Relaxed crystal structures

PtTl3I (Pm-3m), relaxed in r2SCAN+rVV10:
{"group": "Pm-3m", "cell": {"a": 5.347}, "sites": [["Pt", "1a", 0, 0, 0], ["Tl", "3d", 0.5, 0, 0], ["I", "1b", 0.5, 0.5, 0.5]]}

Tl6PtI4 (Im-3m), relaxed in r2SCAN+rVV10:
{"group": "Im-3m", "cell": {"a": 9.596}, "sites": [["Pt", "2a", 0, 0, 0], ["Tl", "12e", 0.2984, 0, 0], ["I", "8c", 0.25, 0.25, 0.25]]}

Tl5AuI4 (P4/m), relaxed in r2SCAN+rVV10:
{"group": "P4/m", "cell": {"a": 9.124, "c": 4.09}, "sites": [["Tl", "1a", 0, 0, 0], ["Tl", "4j", 0.2291, 0.4113, 0], ["Au", "1d", 0.5, 0.5, 0.5], ["I", "4k", 0.1021, 0.6963, 0.5]]}

TlAu2I3 (P-421m), relaxed in r2SCAN+rVV10:
{"group": "P-42_1m", "cell": {"a": 4.345, "c": 22.027}, "sites": [["Tl", "2c", 0, 0.5, 0.9432], ["I", "2c", 0, 0.5, 0.1166], ["I", "2c", 0, 0.5, 0.753], ["Au", "4e", 0.2484, 0.7484, 0.3428], ["I", "2c", 0, 0.5, 0.4394]]}

TlAu4I5 (Cmm2), relaxed in r2SCAN+rVV10:
{"group": "Cmm2", "cell": {"a": 6.035, "b": 6.01, "c": 18.259}, "sites": [["I", "2a", 0, 0, 0], ["Tl", "2b", 0, 0.5, 0.0814], ["I", "2a", 0, 0, 0.2184], ["Au", "4e", 0, 0.2452, 0.3388], ["I", "2b", 0, 0.5, 0.4555], ["I", "2a", 0, 0, 0.6037], ["Au", "4d", 0.2477, 0, 0.7227], ["I", "2b", 0, 0.5, 0.8395]]}

TlAu4I5 (P-421m), relaxed in r2SCAN+rVV10:
{"group": "P-42_1m", "cell": {"a": 4.297, "c": 35.855}, "sites": [["I", "2c", 0, 0.5, 0.039], ["Tl", "2c", 0, 0.5, 0.9233], ["I", "2c", 0, 0.5, 0.1475], ["Au", "4e", 0.245, 0.745, 0.2082], ["I", "2c", 0, 0.5, 0.7326], ["I", "2c", 0, 0.5, 0.3428], ["Au", "4e", 0.2499, 0.7499, 0.5975], ["I", "2c", 0, 0.5, 0.5378]]}

TlAu3I4 (P-1), relaxed in r2SCAN+rVV10:
{"group": "P-1", "cell": {"a": 4.431, "b": 7.739, "c": 8.769, "alpha": 80.32, "beta": 105.95, "gamma": 110.22}, "sites": [["Au", "1a", 0, 0, 0], ["Tl", "1b", 0, 0, 0.5], ["Au", "2i", 0.591, 0.2453, 0.9147], ["I", "2i", 0.4494, 0.2543, 0.1862], ["I", "2i", 0.7593, 0.3227, 0.6455]]}

TlAu3I4 (P-1), relaxed in r2SCAN:
{"group": "P-1", "cell": {"a": 4.531, "b": 8.012, "c": 8.862, "alpha": 81.88, "beta": 104.49, "gamma": 110.51}, "sites": [["Au", "1a", 0, 0, 0], ["Tl", "1b", 0, 0, 0.5], ["Au", "2i", 0.5886, 0.2364, 0.913], ["I", "2i", 0.4422, 0.2495, 0.1803], ["I", "2i", 0.7508, 0.3135, 0.6457]]}
